Relaxed structures from a DFT study of an O vacancy near the interface of amorphous ZrO2 on amorphous SiO2

They can include metastable forms and reference structures, such as a clean host or a free molecule. Learned potentials proposed many of the starting structures, and made any amorphous part.

A periodic cell (O149Si35Zr40, charge +1, net moment 1 μB), relaxed in r2SCAN:
224
Lattice="11 0 0 0 11 0 0 0 24.5741" pbc="T T T"
Zr 8.046 7.403 0.016
Si 7.94 2.315 0.233
O 7.011 3.689 0.23
Zr 3.252 10.735 0.244
O 0.632 8.658 0.444
O 1.174 3.253 0.521
Zr 4.291 7.555 0.91
O 6.987 1.205 0.991
O 9.277 2.749 1.065
Zr 10.632 4.644 1.101
O 8.763 5.751 1.166
O 1.55 0.227 1.285
O 6.21 8.02 1.252
Zr 10.741 10.296 1.314
O 8.952 8.636 1.464
Zr 7.211 10.024 1.567
O 3.957 0.819 1.876
O 3.346 9.201 1.971
O 9.007 0.085 2.075
Zr 2.221 2.103 2.051
O 0.536 5.95 2.339
O 4.123 3.284 2.502
O 3.375 6.631 2.492
Zr 5.616 1.894 2.749
Zr 7.765 4.925 2.725
O 0.179 1.589 2.958
O 7.344 2.949 3.011
O 0.179 9.074 3.007
O 5.789 10.746 3.03
Zr 9.227 1.883 3.148
O 9.708 4.171 3.141
Zr 1.659 7.638 3.311
O 1.634 3.6 3.395
O 5.858 5.387 3.432
O 7.529 9.151 3.437
Zr 9.325 8.263 3.561
Zr 3.7 10.415 3.591
Zr 3.829 4.97 3.682
O 2.525 1.004 3.888
O 8.194 6.506 3.959
Zr 0.241 5.023 4.35
O 8.204 0.578 4.505
O 10.895 7.135 4.624
O 2.773 8.714 4.596
O 5.336 1.641 4.724
O 2.124 5.966 4.666
Zr 1.076 2.03 4.95
Zr 6.673 10.132 5.01
O 9.909 2.409 5.203
O 3.729 3.801 5.403
Zr 6.57 6.205 5.364
O 4.642 10.174 5.392
O 9.172 8.945 5.526
O 0.23 0.179 5.556
O 7.234 4.302 5.568
O 4.494 6.23 5.563
O 6.153 8.193 5.568
O 1.113 3.87 5.876
O 9.938 5.258 5.936
Zr 9.248 0.372 6.219
Zr 4.189 8.251 6.261
Zr 4.344 2.116 6.403
O 2.359 1.381 6.498
Zr 8.798 3.688 6.499
Zr 9.97 7.293 6.538
Zr 2.629 5.077 6.678
O 7.378 10.64 6.879
O 7.977 6.652 6.999
O 0.344 8.634 7.24
Zr 1.286 10.709 7.208
O 8.444 1.867 7.299
O 2.765 9.395 7.461
O 5.824 2.878 7.684
O 0.825 5.99 7.658
O 3.227 6.822 7.72
O 4.747 0.638 7.838
O 10.451 0.074 8.054
O 3.267 3.679 8.082
O 5.043 8.664 8.11
Zr 6.817 1.038 8.426
O 5.654 5.743 8.381
O 0.524 3.192 8.468
O 8.917 4.299 8.516
Zr 1.592 7.767 8.595
O 2.17 0.412 9.047
Zr 7.676 6.091 8.953
O 9.695 6.823 9.147
Zr 4.034 10.218 9.08
Zr 5.106 3.881 9.314
Zr 10.893 4.853 9.268
Zr 1.974 2.382 9.543
Zr 4.743 7.204 9.589
O 6.116 10.444 9.69
O 8.542 0.946 9.799
O 6.874 7.646 9.889
O 3.097 8.438 9.875
O 0.408 9.139 9.928
Zr 10.285 10.947 10.021
O 6.902 4.607 10.238
O 6.171 2.189 10.253
Zr 8.165 3.01 10.318
O 1.012 6.457 10.251
O 3.803 2.667 10.409
O 3.781 5.6 10.56
O 0.329 1.509 10.81
O 1.357 3.933 10.935
O 9.799 4.17 10.923
Zr 10.355 7.695 10.915
Zr 7.07 9.388 11.049
O 9.111 9.427 10.979
O 5.107 8.389 11.434
O 4.005 10.713 11.368
Zr 4.871 1.582 11.834
O 8.781 6.702 11.792
Zr 2.167 5.619 11.875
O 6.968 0.136 12.187
O 8.774 2.156 12.335
Zr 10.839 2.936 12.258
Si 4.185 9.386 12.309
O 0.575 7.079 12.608
O 3.173 2.02 12.803
O 2.86 8.774 12.99
Si 7.527 1.375 13.095
O 6.217 2.34 13.114
O 7.188 8.248 13.085
Si 8.306 7.044 13.271
O 0.875 4.383 13.459
O 3.296 6.072 13.466
O 0.577 1.751 13.645
O 5.135 9.794 13.606
Si 2.143 1.539 13.942
Si 0.103 7.451 14.14
O 9.521 7.772 14.063
O 2.309 10.964 14.146
O 7.707 5.839 14.159
Si 6.156 8.733 14.3
Si 2.284 9.409 14.392
O 7.941 0.873 14.572
O 0.817 8.8 14.621
O 9.619 4.183 14.692
Si 4.276 6.152 14.736
O 5.36 7.391 14.678
Si 0.196 4.641 14.941
O 5.005 4.707 14.874
O 0.363 6.237 15.161
O 2.591 2.306 15.278
Si 8.282 4.88 15.349
O 7.162 9.444 15.347
O 3.167 9.132 15.701
Si 7.885 10.852 15.817
O 7.168 3.847 15.913
Si 5.554 3.908 16.179
O 3.53 6.372 16.169
O 0.629 3.929 16.311
O 4.924 2.429 16.412
O 9.384 10.798 16.436
Si 3.38 1.985 16.642
O 8.779 5.798 16.581
O 3.175 0.443 17.036
O 7.003 0.336 17.081
O 0.38 1.387 17.131
Si 3.454 9.868 17.112
O 5.008 9.751 17.416
Si 0.947 2.879 17.514
O 5.064 4.729 17.509
Si 4.309 6.173 17.582
Si 10.085 0.575 17.688
O 2.552 2.844 17.747
O 5.526 7.217 17.771
Si 6.285 10.358 18.144
Si 8.934 5.75 18.191
O 2.633 9.104 18.261
O 9.175 1.7 18.454
O 10.305 6.478 18.618
O 7.155 9.057 18.595
O 8.798 4.239 18.717
O 3.261 6.506 18.769
O 10.408 10.48 18.831
O 0.221 3.299 18.902
O 7.772 6.537 18.93
Si 6.581 7.576 18.935
Si 9.664 3.016 19.282
Si 2.679 7.919 19.363
O 5.95 0.188 19.48
O 1.2 7.695 19.874
Si 10.695 7.197 20.013
Si 9.826 10.12 20.304
O 5.942 7.414 20.408
O 9.805 8.506 20.398
O 3.579 8.411 20.63
O 8.34 10.697 20.579
Si 6.896 0.393 20.773
O 9.466 2.851 20.889
O 7.031 1.979 21.005
O 10.54 6.103 21.21
Si 4.706 7.561 21.432
O 10.795 10.835 21.389
Si 8.158 2.773 21.846
O 4.013 6.168 21.882
O 6.149 10.756 22.053
O 7.64 4.244 22.266
O 1.045 7.506 22.718
O 5.324 8.355 22.722
Si 0.345 0.311 22.821
O 0.926 1.841 22.764
Si 10.706 6.538 22.766
O 2.533 4.065 22.916
O 5.115 4.116 23.053
Si 3.81 5.083 23.087
O 1.645 10.269 23.132
O 9.42 7.387 23.22
Si 6.072 9.703 23.249
O 8.352 1.978 23.265
Si 6.6 4.579 23.472
Si 1.914 2.768 23.674
Si 1.523 8.67 23.699
O 10.873 5.332 23.832
O 6.675 6.12 23.859
O 10.354 0.053 24.044
O 7.49 9.395 23.976
O 3.094 8.625 24.109
O 3.037 1.769 24.3
O 3.772 5.907 24.471
O 5.233 10.284 24.521

A periodic cell (O149Si35Zr40, charge +1, net moment 1 μB), relaxed in r2SCAN:
224
Lattice="11 0 0 0 11 0 0 0 24.5741" pbc="T T T"
Zr 8.03 7.366 0.043
Si 7.952 2.315 0.204
O 6.998 3.654 0.154
Zr 3.254 10.753 0.232
O 0.638 8.671 0.449
O 1.163 3.267 0.526
Zr 4.292 7.579 0.886
O 7.013 1.192 0.961
O 9.282 2.753 1.057
Zr 10.609 4.651 1.127
O 6.215 8.01 1.235
O 1.552 0.247 1.264
O 8.717 5.758 1.278
Zr 10.749 10.31 1.306
O 8.973 8.648 1.447
Zr 7.225 10.039 1.531
O 3.97 0.83 1.86
Zr 2.229 2.116 2.039
O 3.346 9.223 1.964
O 9.016 0.088 2.082
O 0.542 5.954 2.345
O 4.133 3.308 2.454
O 3.383 6.659 2.468
Zr 5.623 1.91 2.746
Zr 7.793 4.944 2.909
O 0.185 1.6 2.96
O 7.352 2.954 2.979
O 0.195 9.095 3.004
O 5.817 10.761 3.014
Zr 9.242 1.895 3.138
O 9.746 4.159 3.189
Zr 1.687 7.667 3.308
O 1.647 3.606 3.393
O 7.529 9.128 3.398
O 5.864 5.434 3.5
Zr 9.342 8.268 3.521
Zr 3.849 4.978 3.635
Zr 3.725 10.431 3.581
O 2.531 1.007 3.861
O 8.231 6.562 4.095
Zr 0.304 5.033 4.37
O 8.207 0.591 4.5
O 10.909 7.152 4.61
O 2.8 8.734 4.596
O 5.313 1.68 4.709
O 2.163 5.989 4.653
Zr 1.126 2.042 4.956
Zr 6.721 10.107 4.963
O 9.934 2.412 5.243
O 3.76 3.816 5.31
O 7.401 4.321 5.394
O 4.708 10.162 5.355
Zr 6.567 6.203 5.481
O 9.17 8.989 5.496
O 0.254 0.198 5.553
O 6.215 8.185 5.606
O 4.511 6.251 5.652
O 1.182 3.862 5.9
O 10.041 5.268 5.998
Zr 9.29 0.386 6.191
Zr 4.226 8.313 6.294
Zr 4.374 2.205 6.442
O 2.414 1.363 6.487
Zr 8.856 3.71 6.508
Zr 9.94 7.33 6.486
Zr 2.747 5.112 6.67
O 7.419 10.59 6.884
O 8.018 6.548 7.078
O 0.355 8.539 7.238
Zr 1.307 10.754 7.224
O 8.428 1.868 7.29
O 2.75 9.419 7.45
O 6.002 2.852 7.631
O 4.798 0.621 7.768
O 1.028 5.836 7.777
O 3.32 6.876 7.756
O 3.616 3.778 7.931
O 10.405 10.995 8.007
O 5.08 8.777 8.126
Zr 6.797 0.96 8.283
O 5.785 5.755 8.438
O 9.136 4.18 8.58
Zr 1.618 7.726 8.613
O 0.951 3.004 8.797
O 2.001 0.334 9.148
Zr 7.83 6.093 9.089
Zr 3.899 10.301 9.132
O 9.801 6.803 9.158
Zr 5.19 3.933 9.303
Zr 0.163 4.693 9.329
Zr 4.79 7.272 9.523
O 8.537 0.974 9.718
O 6.929 7.725 9.833
O 3.103 8.458 9.878
O 5.982 10.653 9.92
O 6.396 2.244 10.026
O 0.418 9.091 9.953
Zr 10.266 10.877 9.978
Zr 2.057 2.095 10.242
O 7.096 4.561 10.249
O 1.09 6.47 10.285
Zr 8.406 2.992 10.351
O 3.865 5.659 10.528
O 4.007 2.804 10.647
O 0.055 1.444 10.925
Zr 10.404 7.642 10.929
O 9.101 9.38 10.935
O 9.92 4.134 11.025
O 1.411 4.025 11.069
Zr 7.078 9.35 11.086
Zr 5.23 1.288 11.37
O 5.112 8.405 11.422
O 3.855 10.697 11.499
O 8.724 6.665 11.712
Zr 2.282 5.667 11.87
O 7.132 0.109 12.198
Si 4.16 9.345 12.341
O 2.03 1.973 12.425
O 8.686 2.281 12.388
Zr 10.921 2.912 12.46
O 0.582 6.993 12.643
O 6.071 2.204 12.962
O 2.852 8.691 13.012
Si 7.487 1.419 13.127
O 7.188 8.219 13.061
Si 8.283 6.979 13.213
O 3.368 6.09 13.488
O 0.925 4.338 13.614
O 5.154 9.766 13.599
Si 1.737 1.438 13.934
O 9.505 7.696 13.997
O 2.074 10.886 14.036
O 0.15 1.733 14.072
O 7.689 5.791 14.124
Si 0.08 7.369 14.159
Si 6.187 8.729 14.303
Si 2.214 9.351 14.371
O 7.835 0.973 14.633
O 9.606 4.192 14.748
O 5.417 7.395 14.735
O 0.774 8.72 14.652
Si 4.323 6.163 14.766
O 5.046 4.719 14.883
O 2.672 2.182 15.021
Si 0.182 4.614 15.036
O 0.32 6.214 15.245
O 7.206 9.471 15.308
Si 8.264 4.893 15.367
O 3.16 9.127 15.642
Si 7.872 10.888 15.826
O 7.174 3.841 15.943
Si 5.557 3.882 16.174
O 3.56 6.371 16.189
O 4.936 2.391 16.285
Si 3.393 1.926 16.449
O 0.592 3.897 16.401
O 9.386 10.827 16.399
O 8.723 5.855 16.585
O 3.202 0.404 16.918
O 7.004 0.292 17.124
O 0.437 1.314 17.147
Si 3.462 9.832 17.062
O 5.013 9.685 17.39
Si 0.988 2.808 17.533
O 5.025 4.653 17.517
O 2.602 2.795 17.573
Si 4.317 6.122 17.605
Si 10.101 0.549 17.672
O 5.563 7.126 17.807
Si 8.969 5.76 18.186
O 2.629 9.08 18.214
Si 6.276 10.289 18.155
O 9.218 1.692 18.437
O 10.328 6.518 18.605
O 7.154 8.993 18.603
O 8.934 4.229 18.654
O 3.26 6.487 18.775
O 10.383 10.435 18.808
O 0.323 3.191 18.961
O 7.806 6.476 18.999
Si 6.606 7.509 18.973
Si 9.735 2.99 19.278
Si 2.69 7.917 19.343
O 5.922 0.112 19.493
O 1.221 7.703 19.89
Si 10.714 7.202 20.022
Si 9.821 10.111 20.299
O 5.957 7.367 20.441
O 9.823 8.502 20.427
O 3.615 8.43 20.584
O 8.326 10.665 20.565
Si 6.886 0.362 20.767
O 9.476 2.843 20.872
O 7.039 1.949 20.973
O 10.546 6.102 21.213
Si 4.698 7.561 21.428
O 10.781 10.865 21.368
Si 8.16 2.754 21.815
O 3.96 6.193 21.874
O 6.15 10.753 22.067
O 7.619 4.224 22.204
O 1.027 7.505 22.731
O 5.308 8.351 22.724
Si 0.331 0.322 22.809
O 0.911 1.853 22.766
Si 10.683 6.541 22.776
O 2.507 4.086 22.921
O 5.095 4.135 23.003
Si 3.792 5.098 23.076
O 1.628 10.276 23.113
O 8.383 1.973 23.236
O 9.396 7.387 23.229
Si 6.072 9.689 23.253
Si 6.592 4.561 23.421
Si 1.896 2.784 23.676
Si 1.512 8.682 23.693
O 6.697 6.101 23.816
O 10.827 5.339 23.854
O 10.343 0.051 24.034
O 7.491 9.375 23.974
O 3.086 8.646 24.094
O 3.03 1.788 24.292
O 3.783 5.92 24.462
O 5.236 10.269 24.529

A periodic cell (O149Si35Zr40), relaxed in r2SCAN:
224
Lattice="11 0 0 0 11 0 0 0 24.5741" pbc="T T T"
O 6.922 3.678 0.067
Zr 8.003 7.365 0.107
Si 7.903 2.369 0.172
Zr 3.246 10.811 0.186
O 1.145 3.29 0.516
O 0.658 8.765 0.503
O 6.967 1.245 0.931
Zr 4.274 7.633 0.889
O 9.23 2.801 1.03
Zr 10.553 4.653 1.149
O 1.573 0.324 1.207
O 6.202 8.015 1.255
O 8.667 5.793 1.376
Zr 10.752 10.438 1.361
O 8.95 8.698 1.458
Zr 7.201 10.075 1.525
O 3.967 0.897 1.813
O 3.314 9.274 1.93
Zr 2.225 2.172 2.025
O 8.956 0.144 2.062
O 0.547 5.966 2.31
O 4.119 3.385 2.482
O 3.388 6.715 2.467
Zr 5.612 1.98 2.71
O 0.127 1.517 2.887
O 7.328 3.033 2.975
O 0.183 9.187 3.002
O 5.793 10.811 2.985
Zr 9.204 1.934 3.13
Zr 7.798 5.041 3.103
O 9.754 4.16 3.198
Zr 1.651 7.719 3.252
O 1.543 3.566 3.379
O 7.503 9.196 3.403
Zr 9.315 8.348 3.519
Zr 3.716 10.482 3.534
O 5.888 5.537 3.578
Zr 3.927 5.084 3.69
O 2.506 1.037 3.817
O 8.294 6.673 4.23
Zr 0.326 5.061 4.336
O 8.173 0.652 4.495
O 10.953 7.221 4.539
O 2.769 8.786 4.547
O 2.172 6.021 4.639
O 5.307 1.706 4.668
Zr 1.113 2.041 4.951
Zr 6.676 10.173 4.966
O 9.952 2.399 5.209
O 3.74 3.831 5.303
O 4.665 10.222 5.321
O 7.479 4.438 5.398
O 6.169 8.214 5.532
O 9.229 9.111 5.478
O 0.24 0.201 5.557
O 4.486 6.262 5.652
Zr 6.571 6.261 5.77
O 1.17 3.878 5.875
O 10.065 5.331 5.926
Zr 9.266 0.397 6.183
Zr 4.163 8.357 6.218
Zr 4.375 2.205 6.402
Zr 10.006 7.395 6.403
O 2.409 1.354 6.455
Zr 8.933 3.715 6.491
Zr 2.704 5.132 6.663
O 7.383 10.664 6.868
O 8.153 6.813 7.115
Zr 1.285 10.713 7.209
O 8.478 1.892 7.323
O 0.409 8.546 7.275
O 6.009 2.908 7.529
O 2.787 9.463 7.453
O 3.344 6.922 7.707
O 4.841 0.661 7.755
O 1.04 5.857 7.804
O 3.545 3.751 7.923
O 5.145 8.858 7.968
O 10.365 10.978 8.042
O 5.981 5.808 8.101
Zr 6.819 1.038 8.342
O 9.168 4.418 8.374
O 0.838 3.09 8.618
Zr 1.706 7.739 8.664
O 1.979 0.366 9.067
Zr 7.949 6.069 9.062
Zr 5.207 4.036 9.154
Zr 3.934 10.467 9.163
Zr 0.025 4.728 9.335
O 9.922 6.72 9.338
Zr 4.988 7.447 9.349
O 7.055 7.703 9.808
O 3.265 8.528 9.829
O 6.171 10.566 9.825
O 8.503 1.162 9.913
Zr 2.011 2.224 9.97
O 6.032 2.281 9.997
O 0.55 9.133 9.996
Zr 10.341 10.891 10.002
O 7.017 4.6 10.2
O 4.127 5.751 10.181
O 1.294 6.403 10.334
O 3.757 3.414 10.757
O 9.206 9.359 10.84
Zr 7.906 2.839 10.906
O 9.666 3.867 10.926
O 0.311 1.396 10.953
Zr 10.547 7.664 11.027
O 1.218 3.934 11.059
Zr 7.166 9.383 11.081
O 5.24 8.35 11.382
O 3.998 10.639 11.437
Zr 4.568 1.657 11.55
Zr 2.708 5.31 11.501
O 8.896 6.653 11.835
Si 4.26 9.279 12.276
O 2.695 1.848 12.415
Zr 10.836 2.893 12.411
O 6.455 2.105 12.518
O 7.588 10.766 12.491
O 8.88 2.107 12.709
O 0.552 7.063 12.704
O 2.98 8.588 12.989
O 7.264 8.139 13.104
Si 7.62 1.175 13.223
O 3.508 5.869 13.245
Si 8.387 6.961 13.312
O 5.23 9.719 13.55
O 0.412 1.497 13.735
O 0.848 4.154 13.662
Si 1.998 1.342 13.812
O 2.366 10.805 14.037
O 7.749 5.723 14.146
Si 0.129 7.361 14.229
O 9.533 7.67 14.218
Si 6.211 8.647 14.269
Si 2.369 9.254 14.356
Si 4.361 6.032 14.601
O 5.411 7.292 14.609
O 0.912 8.684 14.712
O 7.515 0.979 14.817
O 5.086 4.59 14.81
O 9.607 4.114 14.902
O 2.699 2.162 15.024
Si 0.195 4.547 15.079
O 0.395 6.144 15.255
Si 8.276 4.876 15.439
O 7.108 9.385 15.396
O 3.313 9.022 15.643
Si 7.705 10.819 15.934
O 7.17 3.851 16.037
O 3.554 6.271 16.004
Si 5.549 3.83 16.171
O 4.961 2.325 16.288
Si 3.413 1.862 16.442
O 0.651 3.853 16.448
O 9.251 10.835 16.429
O 8.713 5.895 16.617
O 3.236 0.327 16.844
O 0.378 1.262 17.123
Si 3.409 9.76 17.073
O 6.86 0.17 17.257
Si 0.999 2.722 17.544
O 4.91 4.601 17.459
Si 4.271 6.104 17.46
O 2.611 2.664 17.603
Si 10.031 0.531 17.678
O 5.586 7.022 17.688
O 4.859 9.554 17.69
O 2.394 9.074 18.123
Si 8.971 5.766 18.208
Si 6.173 10.185 18.326
O 9.186 1.688 18.462
O 9.022 4.224 18.62
O 3.202 6.538 18.593
O 10.292 6.573 18.643
O 7.075 8.895 18.721
O 10.316 10.419 18.815
O 0.357 3.092 18.987
O 7.762 6.386 19.034
Si 6.531 7.38 18.953
Si 9.76 2.973 19.286
Si 2.618 7.923 19.25
O 5.86 0.054 19.639
O 1.227 7.631 19.943
Si 10.695 7.212 20.073
Si 9.794 10.131 20.328
O 5.809 7.156 20.372
O 3.608 8.473 20.425
O 9.841 8.528 20.489
O 8.292 10.658 20.605
Si 6.88 0.403 20.838
O 7.059 1.997 20.923
O 9.489 2.883 20.878
O 10.499 6.116 21.257
Si 4.613 7.594 21.354
O 10.751 10.924 21.367
Si 8.155 2.808 21.797
O 3.785 6.316 21.89
O 7.596 4.277 22.155
O 6.185 10.912 22.205
O 5.3 8.457 22.557
Si 0.304 0.363 22.817
O 0.883 1.894 22.757
Si 10.627 6.569 22.819
O 0.968 7.536 22.789
O 2.456 4.15 22.918
O 5.051 4.252 22.89
Si 3.729 5.178 23.062
O 1.599 10.309 23.098
O 8.368 2.022 23.211
O 9.351 7.423 23.267
Si 6.064 9.713 23.252
Si 6.55 4.624 23.358
Si 1.874 2.826 23.66
Si 1.484 8.726 23.721
O 6.677 6.156 23.778
O 10.751 5.351 23.878
O 10.327 0.095 24.047
O 7.465 9.361 23.976
O 3.075 8.68 24.055
O 3.042 1.838 24.217
O 3.775 5.961 24.467
O 5.215 10.217 24.554

A periodic cell (O149Si35Zr40, charge +2), relaxed in r2SCAN:
224
Lattice="11 0 0 0 11 0 0 0 24.5741" pbc="T T T"
Zr 7.996 7.384 0.033
O 5.201 10.226 0.006
Si 7.879 2.342 0.206
O 6.914 3.681 0.19
Zr 3.223 10.802 0.165
O 0.57 8.728 0.431
O 1.139 3.267 0.513
Zr 4.267 7.626 0.849
O 6.95 1.214 0.973
O 9.224 2.779 1.037
Zr 10.598 4.655 1.09
O 1.558 0.272 1.223
O 8.72 5.767 1.237
O 6.191 8.031 1.26
Zr 10.73 10.38 1.315
O 8.927 8.663 1.44
Zr 7.18 10.036 1.53
O 3.956 0.846 1.816
Zr 2.22 2.129 2.01
O 3.266 9.202 1.967
O 8.966 0.107 2.076
O 0.555 5.96 2.309
O 4.122 3.325 2.461
O 3.406 6.664 2.452
Zr 5.608 1.922 2.711
O 0.158 1.545 2.909
Zr 7.801 4.949 2.852
O 7.334 2.966 2.991
O 0.184 9.119 2.976
O 5.777 10.762 3.007
Zr 9.22 1.899 3.12
O 9.74 4.164 3.158
Zr 1.68 7.678 3.239
O 1.592 3.571 3.38
O 7.517 9.167 3.417
O 5.896 5.437 3.491
Zr 9.327 8.294 3.486
Zr 3.705 10.429 3.54
Zr 3.891 5.02 3.635
O 2.524 1.008 3.825
O 8.235 6.57 4.055
Zr 0.309 5.039 4.322
O 8.197 0.606 4.509
O 2.17 5.979 4.632
O 10.925 7.173 4.556
O 2.792 8.713 4.578
O 5.345 1.656 4.698
Zr 1.123 2.035 4.922
Zr 6.684 10.146 4.97
O 9.958 2.385 5.201
O 3.753 3.787 5.3
O 4.661 10.175 5.35
O 0.286 0.171 5.549
O 7.405 4.332 5.464
Zr 6.605 6.212 5.457
O 9.207 9.025 5.472
O 4.523 6.224 5.584
O 6.18 8.199 5.562
O 1.167 3.855 5.887
O 10.036 5.288 5.919
Zr 9.31 0.351 6.158
Zr 4.193 8.275 6.186
O 2.436 1.355 6.446
Zr 4.397 2.175 6.393
Zr 9.984 7.354 6.419
Zr 8.913 3.699 6.489
Zr 2.723 5.068 6.637
O 7.435 10.6 6.891
O 8.068 6.66 7.03
O 0.373 8.583 7.222
Zr 1.344 10.755 7.207
O 8.509 1.851 7.295
O 2.79 9.401 7.435
O 6.029 2.846 7.572
O 0.986 5.872 7.737
O 3.326 6.849 7.697
O 4.867 0.63 7.817
O 3.6 3.735 7.929
O 10.469 0.046 8.034
O 5.123 8.737 8.065
Zr 6.899 1.018 8.302
O 5.84 5.704 8.319
O 9.176 4.329 8.476
Zr 1.638 7.739 8.569
O 0.936 3.105 8.726
O 2.269 0.404 9.043
Zr 7.878 6.044 8.989
Zr 4.05 10.218 9.04
Zr 5.222 3.878 9.219
O 9.812 6.803 9.229
Zr 0.084 4.758 9.291
Zr 4.858 7.21 9.414
O 6.97 7.679 9.789
O 3.162 8.391 9.834
O 8.584 1.13 9.853
O 0.449 9.131 9.95
O 6.11 10.61 9.918
O 6.355 2.247 9.975
Zr 10.257 10.892 9.986
Zr 2.063 2.155 10.056
O 7.095 4.578 10.238
O 1.11 6.506 10.233
O 3.96 5.557 10.425
O 4.019 2.513 10.497
O 0.295 1.34 10.826
Zr 8.178 2.948 10.797
O 9.109 9.379 10.941
O 9.935 3.942 11.045
Zr 10.43 7.668 10.951
O 1.45 4.09 11.09
Zr 7.1 9.246 11.083
O 5.13 8.292 11.339
O 3.944 10.637 11.266
Zr 5.349 1.258 11.541
Zr 2.4 5.758 11.708
O 8.78 6.645 11.767
Si 4.16 9.294 12.174
O 7.185 0.033 12.312
O 1.995 2.046 12.438
Zr 0.085 2.856 12.377
O 6.94 2.48 12.479
O 0.598 6.907 12.622
O 9.308 1.785 12.673
O 2.832 8.708 12.87
O 7.204 8.185 13.072
Si 7.837 1.268 13.163
O 4.391 1.462 13.248
Si 8.32 6.967 13.262
O 5.139 9.699 13.444
O 3.301 6.045 13.462
Si 2.838 1.435 13.673
O 0.673 3.935 13.902
O 2.167 10.966 13.913
O 9.549 7.702 14.019
Si 0.125 7.333 14.138
O 7.691 5.799 14.178
Si 6.132 8.698 14.25
Si 2.256 9.408 14.254
O 0.835 8.718 14.543
O 7.683 1.009 14.729
O 5.357 7.363 14.667
Si 4.244 6.153 14.763
O 4.925 4.691 14.927
O 2.636 2.217 15.074
O 9.451 4.151 15.084
Si 0.028 4.55 15.239
O 0.313 6.15 15.206
O 7.082 9.479 15.295
Si 8.136 4.975 15.527
O 3.184 9.168 15.543
Si 7.737 10.869 15.885
O 7.031 3.957 16.111
O 3.499 6.441 16.18
Si 5.418 3.903 16.264
O 4.881 2.383 16.38
O 9.266 10.837 16.418
Si 3.334 1.921 16.515
O 0.531 3.972 16.634
O 8.568 6.027 16.675
O 3.158 0.38 16.895
Si 3.394 9.808 17.018
O 0.309 1.334 17.14
O 6.874 0.25 17.182
O 4.913 9.604 17.454
Si 0.916 2.773 17.648
O 4.792 4.644 17.571
Si 4.209 6.159 17.621
Si 9.979 0.572 17.694
O 2.525 2.725 17.661
O 5.54 7.05 17.827
O 2.49 9.082 18.13
Si 8.916 5.833 18.25
Si 6.163 10.237 18.218
O 9.097 1.725 18.446
O 8.98 4.277 18.616
O 10.265 6.629 18.615
O 7.075 8.962 18.647
O 3.155 6.559 18.773
O 10.256 10.461 18.83
Si 6.541 7.471 19.02
O 0.268 3.072 19.099
O 7.755 6.456 19.145
Si 9.653 2.998 19.308
Si 2.591 7.991 19.33
O 5.796 0.077 19.54
O 1.138 7.819 19.926
Si 10.644 7.281 20.047
Si 9.705 10.154 20.329
O 5.851 7.361 20.465
O 9.725 8.548 20.485
O 3.547 8.505 20.552
O 8.209 10.703 20.595
Si 6.763 0.387 20.797
O 9.331 2.882 20.886
O 6.896 1.98 20.983
O 10.509 6.136 21.199
Si 4.588 7.606 21.422
O 10.668 10.927 21.377
Si 8.02 2.784 21.824
O 3.833 6.247 21.862
O 6.044 10.795 22.117
O 7.505 4.257 22.236
O 0.851 1.892 22.744
O 0.985 7.528 22.737
O 5.224 8.37 22.728
Si 0.258 0.369 22.803
Si 10.655 6.55 22.764
O 2.423 4.13 22.898
O 4.996 4.193 23.031
Si 3.691 5.155 23.067
O 1.554 10.315 23.079
O 8.262 1.991 23.235
O 9.357 7.372 23.227
Si 6.014 9.69 23.264
Si 6.492 4.599 23.461
Si 1.85 2.81 23.641
Si 1.448 8.729 23.679
O 10.814 5.336 23.827
O 6.603 6.134 23.877
O 7.447 9.376 23.952
O 10.297 0.121 24.054
O 3.025 8.709 24.076
O 3.008 1.818 24.224
O 3.673 5.985 24.448
